Relaxed structures: amorphous Si79Mg16Zr5 oxide

A learned potential made each cell by melting and quenching, and DFT then relaxed it at 0 K.

A cell of the glass, with its volume free (Mg6O66Si28Zr2), relaxed in r2SCAN+rVV10:
102
Lattice="11.2455 0 0 0 11.2455 0 0 0 11.2455" pbc="T T T"
O 2.219 4.117 0.18
O 4.935 10.756 0.443
O 8.924 7.602 0.535
Mg 10.436 6.462 0.582
O 4.47 8.033 0.74
O 7.324 0.693 0.802
Si 6.711 4.768 1.344
Zr 3.549 9.963 1.574
Si 10.986 10.864 1.589
O 5.478 3.794 1.735
O 8.106 4.131 1.85
O 0.329 9.357 1.781
Mg 1.873 4.872 1.902
O 0.613 6.624 1.948
O 9.474 10.965 2.096
Si 7.999 0.364 2.245
O 6.456 6.177 2.217
O 0.674 0.684 2.329
O 10.265 2.585 2.367
O 3.295 0.41 2.525
Mg 4.275 7.28 2.582
Si 0.908 8.065 2.623
O 2.504 8.34 2.653
O 3.637 5.385 2.802
Si 8.83 3.084 2.855
O 1.467 3.311 2.875
O 4.835 9.403 3.006
O 7.224 10.445 3.034
O 7.942 1.749 3.069
Si 0.438 2.162 3.074
Si 4.641 4.142 3.103
O 4.027 2.797 3.676
Si 3.842 1.219 3.823
Si 6.548 6.03 3.854
Si 5.857 10.345 3.859
O 0.089 8.178 4.094
O 5.291 0.571 4.153
O 5.823 4.626 4.183
O 9.071 3.823 4.257
O 8.042 6.262 4.371
O 5.574 7.198 4.426
O 0.366 1.753 4.688
O 2.886 0.949 5.089
Si 9.016 5.175 5.089
O 10.492 5.831 5.174
O 6.113 9.612 5.275
Si 0.052 7.198 5.438
Mg 10.469 9.835 5.518
Si 1.366 0.867 5.62
Si 5.454 8.22 5.714
O 1.596 6.861 5.77
O 3.847 8.351 5.891
O 0.865 10.643 5.866
O 9.051 11.043 5.879
O 8.311 4.812 6.48
O 10.602 8.112 6.581
Si 2.805 7.405 6.68
O 6.198 7.739 7.056
O 1.559 1.589 7.185
O 3.586 6.127 7.244
Zr 8.368 0.418 7.489
O 6.811 1.696 7.497
O 9.518 2.584 7.523
Si 8.932 4.068 7.768
O 2.203 8.257 7.917
O 4.275 1.594 7.999
O 7.378 9.927 8.02
O 10.072 5.141 8.244
Si 2.761 1.203 8.286
Mg 11.19 2.122 8.35
Si 6.628 8.556 8.415
O 2.777 10.846 8.42
Mg 10.745 7.879 8.539
O 5.597 5.291 8.642
Si 5.747 1.674 8.696
Si 4.009 5.542 8.687
O 10.131 0.402 8.809
O 3.191 4.186 8.933
Si 2.167 9.482 8.948
O 7.893 4.041 8.976
O 0.571 9.629 9.158
O 0.641 3.805 9.278
O 7.645 7.655 9.34
O 5.239 8.668 9.318
O 6.194 0.43 9.649
O 2.18 1.899 9.647
Si 6.479 4.349 9.611
O 5.717 2.928 9.733
Si 10.864 5.086 9.683
O 0.161 6.62 9.836
O 9.567 9.217 9.805
Si 10.584 10.483 9.816
O 3.695 6.604 9.872
Si 2.13 3.546 9.99
Si 4.196 8.039 10.413
O 2.874 9.09 10.367
Si 8.304 8.451 10.628
O 10.146 4.736 11.042
O 6.663 5.094 11.03
O 7.257 9.614 11.03
Si 6.403 10.992 11.094
O 11.013 11.106 11.221

A cell of the glass, with its volume free (Mg5O65Si28Zr2), relaxed in r2SCAN+rVV10:
100
Lattice="11.3087 0 0 0 11.3087 0 0 0 11.3087" pbc="T T T"
O 1.588 3.048 0.019
O 6.506 8.836 0.339
O 6.258 0.432 0.442
O 4.043 10.101 0.527
O 3.819 1.451 0.641
Si 4.753 0.17 0.967
O 1.03 9.604 1.136
Zr 8.209 4.123 1.204
Si 0.675 8.07 1.165
O 11.24 1.542 1.414
O 10.533 7.729 1.835
O 6.526 4.884 1.915
Zr 5.412 8.798 1.899
O 1.719 7.171 2.013
O 4.3 7.165 2.019
O 9.469 5.321 2.095
O 8.302 2.585 2.492
O 5.126 10.931 2.547
O 2.013 2.591 2.708
Si 0.549 1.904 2.849
Si 10.002 6.614 2.874
Si 2.957 6.719 2.87
O 4.509 3.518 2.986
Si 5.777 4.492 3.289
O 2.667 5.165 3.286
O 6.811 8.897 3.32
Si 2.983 3.601 3.516
O 10.938 2.955 3.65
O 0.609 0.556 3.796
O 11.214 6.116 3.848
O 8.788 7.224 3.777
Si 7.695 2.407 3.961
Si 5.394 0.261 4.061
O 6.786 1.05 4.07
O 3.993 1.076 4.167
O 5.38 5.795 4.187
O 6.71 3.637 4.281
O 3.068 7.573 4.259
Si 7.802 8.298 4.468
O 8.828 2.492 5.114
O 2.816 3.075 5.111
Si 10.373 2.941 5.171
O 8.74 9.367 5.306
O 5.341 10.572 5.345
Si 0.506 0.459 5.403
Si 0.158 5.773 5.394
Si 3.279 1.572 5.538
O 6.787 7.617 5.557
Si 5.802 6.334 5.665
O 10.833 4.335 5.82
O 1.731 5.923 5.816
Si 2.834 7.132 5.803
O 2.055 0.488 6.004
O 11.099 1.755 6.018
O 11.159 10.41 6.021
O 10.59 6.856 6.189
O 4.372 6.742 6.414
O 6.619 5.225 6.466
Si 9.678 9.841 6.543
O 4.353 1.315 6.708
O 2.45 8.339 6.751
Si 5.058 11.138 6.889
O 8.978 11.012 7.406
Mg 2.113 10.069 7.468
O 6.462 0.07 7.586
Si 10.416 7.191 7.745
O 9.969 8.745 7.688
O 4.09 10.174 7.71
Si 6.715 4.33 7.809
O 7.932 3.349 7.989
O 5.184 3.753 7.979
Mg 4.024 8.237 8.187
O 9.283 6.238 8.368
Si 7.74 10.95 8.443
O 0.505 7.023 8.488
O 6.817 5.457 9.044
O 7.465 9.534 9.159
O 1.869 9.254 9.302
O 3.28 2.304 9.375
Si 4.711 3.12 9.401
O 3.01 6.92 9.362
O 5.501 7.801 9.436
Mg 8.983 2.948 9.546
Si 1.568 7.63 9.549
O 8.001 0.69 9.645
Si 8.299 5.922 9.609
O 5.694 1.868 9.698
Mg 4.683 6.037 9.903
Si 6.835 8.393 10.116
O 10.562 2.149 10.167
O 7.992 7.289 10.393
O 4.611 4.246 10.515
Si 6.903 1.401 10.622
O 8.9 4.786 10.567
O 1.584 0.755 10.718
Si 2.723 1.994 10.851
O 0.818 7.436 10.967
Mg 2.134 10.182 11.055
Si 0.375 1.901 11.199
O 7.732 2.635 11.158

A cell of the glass, with its volume free (Mg6O64Si28Zr), relaxed in r2SCAN+rVV10:
99
Lattice="11.2569 0 0 0 11.2569 0 0 0 11.2569" pbc="T T T"
O 3.598 3.886 0.005
O 9.315 5.061 0.29
O 1.682 7.823 0.289
Si 10.921 4.899 0.506
Si 9.565 9.075 0.687
O 10.565 1.007 0.87
O 6.57 2.855 0.984
O 0.099 3.489 1.078
Si 3.008 0.499 1.349
O 1.778 1.493 1.334
O 5.059 5.62 1.321
Si 5.288 7.194 1.319
Si 3.835 4.564 1.442
O 0.006 6.144 1.443
Si 0.718 7.575 1.592
O 10.839 8.734 1.636
O 8.322 9.663 1.585
Si 0.268 2.005 1.71
O 5.626 9.932 1.674
O 2.833 10.216 1.87
O 2.468 5.22 1.964
O 6.708 7.6 1.984
O 4.08 7.927 2.097
O 4.138 1.093 2.309
Si 7.002 9.159 2.36
Si 4.141 9.493 2.497
O 4.366 3.589 2.622
Mg 6.469 3.301 2.782
O 1.507 7.416 2.998
O 0.032 2.008 3.263
Si 2.06 5.916 3.399
Si 3.938 2.236 3.46
O 7.465 4.48 3.755
O 6.991 9.391 3.946
O 4.379 9.812 4.013
O 1.009 4.996 4.199
O 3.443 6.04 4.213
O 5.339 2.102 4.278
O 2.59 2.294 4.251
Zr 0.652 3.126 4.857
Si 5.711 9.441 5.036
Si 7.286 5.179 5.166
O 5.123 7.854 5.158
O 7.916 6.613 5.331
O 7.52 1.683 5.375
Si 4.523 6.393 5.353
O 5.625 5.26 5.508
Si 5.947 1.335 5.612
O 10.048 2.831 5.601
O 5.679 11.014 5.581
Si 8.541 2.707 6.157
O 7.847 4.154 6.341
Mg 8.357 8.058 6.335
O 1.68 3.225 6.56
O 6.641 9.103 6.589
O 3.522 6.338 6.742
O 5.164 1.848 6.934
O 1.561 8.082 6.93
O 10.101 8.168 7.019
Mg 3.193 2.219 7.315
O 4.115 8.853 7.404
Mg 2.16 4.866 7.455
Si 3.02 7.696 7.524
O 8.509 1.981 7.629
Si 0.151 7.658 7.68
O 0.34 5.917 7.782
Si 5.673 9.007 7.91
O 3.249 0.718 8.599
O 3.246 3.741 8.604
O 10.246 3.659 8.617
O 6.151 7.591 8.573
Mg 5.4 0.958 8.696
Si 10.674 5.163 8.94
Si 9.203 2.45 8.987
O 5.68 10.199 8.968
O 2.753 7.175 9.066
O 9.395 6.131 9.169
O 0.359 8.133 9.251
O 10.027 1.183 9.531
O 4.837 5.512 9.577
O 5.497 2.918 9.716
O 2.587 9.574 9.748
Si 4.284 4.006 9.778
Si 2.563 11.194 9.8
Si 5.832 6.707 9.873
Si 1.809 8.175 9.985
O 8.118 2.929 10.07
O 1.042 0.268 10.23
O 0.345 5.134 10.284
O 6.532 0.816 10.44
O 7.147 6.052 10.508
Si 8.716 6.265 10.65
Si 10.732 0.328 10.672
Si 6.733 2.386 10.762
O 10.021 10.135 10.816
Mg 5.598 10.492 10.933
O 5.261 7.751 11.019
O 3.612 0.257 11.087
O 9.03 7.742 11.214

A cell of the glass, with its volume free (Mg6O66Si28Zr2), relaxed in r2SCAN+rVV10:
102
Lattice="11.2153 0 0 0 11.2153 0 0 0 11.2153" pbc="T T T"
O 9.832 8.655 0.246
O 1.743 10.339 0.248
O 10.51 4.67 0.335
O 8.386 6.169 0.837
Si 2.189 5.944 0.947
Si 6.798 6.265 1
O 1.187 7.172 1.276
O 0.075 2.338 1.357
O 1.646 4.518 1.462
Si 0.16 3.89 1.559
O 3.657 6.126 1.584
O 6.419 7.731 1.615
Si 9.5 9.258 1.696
Zr 1.297 9.064 1.837
O 7.994 9.853 1.807
O 6.037 5.183 1.952
O 10.654 10.325 2.016
O 3.254 8.958 2.086
Si 6.838 8.975 2.547
Mg 10.946 0.985 2.636
Si 4.646 5.557 2.709
O 9.616 7.986 2.76
O 5.607 9.916 2.862
O 10.821 4.404 3.008
Si 4.057 9.679 3.237
O 3.547 -0.001 3.438
O 3.957 4.461 3.754
O 1.08 9 3.845
O 0.939 0.425 3.994
O 8.14 6 3.987
O 4.842 6.623 3.968
Si 8.73 7.514 4.031
O 7.428 8.497 3.998
O 10.042 2.082 4.084
O 5.428 1.717 4.158
Si 10.713 3.513 4.347
O 7.274 3.483 4.486
Si 4.083 0.961 4.61
O 3.924 8.938 4.699
Si 0.874 10.291 4.787
Si 8.111 4.75 4.996
Si 4.037 5.584 4.991
Si 6.694 2.094 5.099
O 2.914 1.849 5.189
O 0.858 3.383 5.228
O 7.713 0.862 5.332
O 9.654 4.358 5.291
O 9.547 7.72 5.414
O 10.541 10.225 5.498
O 2.627 6.063 5.589
Mg 9.707 1.161 5.784
O 4.584 11.11 5.842
Si 3.571 9.763 6.034
O 2.012 10.207 6.027
Si 1.581 2.182 6.058
O 5.027 5.124 6.182
Si 9.674 9.077 6.283
Mg 6.659 10.701 6.329
O 7.644 5.112 6.531
O 0.415 1.193 6.607
O 6.04 2.286 6.582
O 8.248 9.645 6.713
O 0.185 5.633 6.867
Si 1.671 6.126 6.928
O 9.301 2.597 7.345
Mg 9.86 4.613 7.292
Si 6.175 5.208 7.293
O 2.342 2.636 7.444
O 1.645 7.714 7.415
O 4.123 9.117 7.397
O 10.433 8.864 7.714
O 6.202 6.616 8.045
O 2.543 5.33 8.061
Si 5.967 2.437 8.187
Mg 0.224 0.252 8.267
O 6.263 10.381 8.275
O 5.993 4.048 8.407
Si 0.586 8.322 8.46
O 9.451 0.276 8.664
O 4.584 1.725 8.668
Si 8.892 1.826 8.706
Si 4.919 9.62 8.746
Mg 8.201 9.83 8.687
Si 3.018 2.147 8.816
O 7.264 1.792 8.918
O 1.204 9.804 8.961
O 9.457 5.135 9.244
O 2.018 0.907 9.347
O 0.598 4.019 9.387
Si 2.101 4.687 9.463
Si 6.459 7.236 9.509
O 7.993 7.871 9.54
O 0.097 7.356 9.621
O 5.37 8.397 9.691
O 3.812 10.352 9.675
O 3.022 3.395 9.832
O 9.626 2.577 9.968
Si 2.263 10.594 10.003
Si 10.34 4.024 10.059
O 2.325 5.835 10.557
Zr 9.567 6.874 10.578
O 6.22 6.168 10.689

A cell of the glass, with its volume free (Mg5O65Si28Zr2), relaxed in r2SCAN+rVV10:
100
Lattice="11.3831 0 0 0 11.3831 0 0 0 11.3831" pbc="T T T"
O 4.759 6.76 0.148
O 8.427 9.585 0.134
O 9.282 1.335 0.432
O 10.618 5.792 0.391
O 0.929 1.035 0.524
O 1.364 3.601 0.669
O 7.124 2.665 0.82
Si 11.086 7.284 0.795
Si 7.068 10.111 0.78
Si 5.502 2.792 0.894
O 4.933 4.25 0.894
O 1.294 7.344 0.982
O 4.031 11.237 0.957
Si 8.131 1.614 1.497
Si 4.702 5.809 1.494
Si 1.269 2.251 1.566
O 6.12 9.257 1.664
O 7.503 0.029 1.843
O 3.162 5.835 2.047
O 5.213 1.845 2.189
O 2.713 1.895 2.168
O 10.302 7.634 2.166
Si 3.917 0.864 2.291
Si 2.192 7.121 2.356
Mg 4.431 9.52 2.505
O 5.802 6.147 2.559
O 3.032 8.393 2.717
O 0.254 2.395 2.78
O 8.406 1.732 3.097
Si 7.83 0.225 3.522
O 1.028 6.832 3.501
O 3.876 11.231 3.506
Si 10.846 7.231 3.647
O 8.969 10.561 3.931
Mg 6.872 6.493 4.06
O 10.029 5.94 4.22
Si 0.357 2.335 4.424
O 7.761 8.151 4.44
O 6.646 0.217 4.568
O 10.461 8.494 4.594
Si 8.955 9.085 4.83
O 10.734 1.143 4.857
O 1.856 2.092 4.965
O 11.183 3.711 4.992
Mg 2.811 0.401 5.117
O 6.853 5.154 5.415
Si 10.534 5.072 5.511
O 2.663 5.098 5.556
Mg 3.187 3.318 5.956
O 4.226 1.481 6.08
Zr 9.61 0.307 6.202
O 2.081 7.74 6.164
O 2.219 10.404 6.176
O 0.221 5.931 6.341
O 8.97 9.831 6.291
Zr 5.833 0.509 6.446
O 9.289 4.677 6.442
Si 1.845 6.146 6.412
Si 7.726 5.051 6.715
O 7.898 1.374 6.815
Si 2.019 9.098 7.028
O 10.972 0.26 7.542
O 5.404 10.262 7.471
O 7.684 6.448 7.571
O 7.312 3.855 7.796
O 3.762 3.76 7.894
O 0.6 9.184 7.9
O 2.236 5.958 8.005
Si 7.389 2.296 8.107
O 3.157 9.022 8.221
O 5.897 1.668 8.254
Si 0.055 10.513 8.604
Si 3.457 5.166 8.66
Si 4.511 9.694 8.704
O 4.73 6.127 8.92
Mg 4.109 2.199 8.961
Si 8.185 6.794 9.051
O 8.656 8.333 9.185
O 8.306 1.874 9.364
O 9.465 5.861 9.383
O 1.244 11.184 9.527
O 10.153 10.368 9.596
O 4.176 11.112 9.61
O 5.266 8.634 9.686
O 10.902 1.77 9.822
O 0.357 4.487 9.786
O 2.054 2.324 9.868
O 6.977 6.621 10.125
Si 5.403 7.036 10.088
O 2.985 4.711 10.183
Si 0.936 1.163 10.295
Si 9.445 9.128 10.336
Si 9.475 2.17 10.421
Si 10.326 5.004 10.418
Si 1.671 3.87 10.488
O 9.452 3.712 10.83
Si 4.861 0.227 10.982
O 4.874 1.91 10.954
O 10.627 8.28 11.005
O 6.368 11.073 11.037

A cell of the glass, with its volume free (Mg6O66Si28Zr2), relaxed in r2SCAN+rVV10:
102
Lattice="11.1191 0 0 0 11.1191 0 0 0 11.1191" pbc="T T T"
Si 10.955 4.593 0.077
Mg 5.96 9.303 0.141
O 7.784 9.882 0.224
O 8.437 2.846 0.255
Si 3.489 0.239 0.457
Si 4.642 4.414 0.723
O 9.615 5.229 0.837
Si 9.014 9.134 0.861
O 2.673 10.113 1.042
Si 10.662 0.431 1.214
O 0.867 4.272 1.284
O 10.33 9.997 1.277
O 4.321 0.968 1.639
O 3.804 5.459 1.646
Si 8.272 2.194 1.724
O 5.299 3.349 1.724
O 6.959 1.273 1.788
O 5.013 9.239 1.894
O 0.921 0.7 2.018
O 9.611 1.368 2.019
Si 5.521 1.847 2.283
O 8.633 8.43 2.287
O 8.08 3.403 2.75
Si 0.831 4.157 2.919
Zr 2.938 9.492 2.924
Si 3.301 5.858 3.139
O 2.944 7.447 3.244
Si 5.749 9.019 3.301
O 1.532 2.785 3.412
Si 1.428 1.183 3.493
O 10.466 4.314 3.483
O 1.769 5.347 3.487
O 6.233 7.469 3.496
O 7.025 9.973 3.639
Si 8.487 9.24 3.678
O 2.816 0.37 3.798
O 5.582 1.828 3.878
Si 8.916 4.198 3.893
O 8.125 5.607 3.99
O 9.673 10.263 3.954
O 1.099 9.29 4.144
O 4.238 5.18 4.282
O 4.492 9.378 4.288
Si 7.374 6.911 4.519
O 0.43 0.698 4.681
Mg 1.409 7.396 4.831
O 8.452 8.081 4.805
Si 11.052 10.266 4.806
Mg 4.243 1.064 5.067
Mg 6.798 2.625 5.166
O 8.659 3.305 5.189
O 10.936 6.509 5.477
O 3.764 2.823 5.654
Si 4.214 4.323 5.712
O 6.571 6.697 5.907
O 5.879 4.257 6.196
O 2.836 7.761 6.242
Mg 4.434 9.068 6.214
O 5.37 10.944 6.154
O 10.667 9.847 6.309
O 7.337 1.566 6.682
O 3.46 5.245 6.789
O 8.014 10.099 6.762
Si 6.779 0.058 6.946
Si 6.787 5.462 6.896
Mg 8.864 3.069 7.112
O 8.315 5.096 7.153
Zr 10.443 6.153 7.234
Si 9.426 9.493 7.348
Si 2.744 6.594 7.392
O 10.674 3.932 7.629
O 9.504 7.927 7.695
O 5.452 8.49 7.652
O 1.23 6.316 7.812
O 0.083 1.488 8.335
O 6.077 5.923 8.395
O 6.336 11.035 8.523
Si 0.424 3.06 8.666
O 3.604 6.943 8.736
O 9.772 10.378 8.696
O 2.041 3.156 8.766
Si 5.123 7.503 8.809
O 4.292 1.775 8.867
O 8.782 1.736 9.025
Si 10.099 0.718 9.238
O 7.279 3.83 9.231
Si 5.406 0.759 9.474
Si 3.143 2.532 9.762
Si 6.821 5.303 9.785
Si 7.716 2.479 10.006
O 8.13 6.181 9.996
O 10.893 5.869 10.094
O 11.018 3.335 10.203
O 5.667 7.729 10.258
O 6.377 1.686 10.363
O 4.673 10.819 10.516
O 3.717 3.717 10.707
O 10.603 0.764 10.758
O 2.608 1.332 10.75
Si 9.496 6.414 10.804
O 5.859 5.129 11.041
O 9.664 7.941 11.108
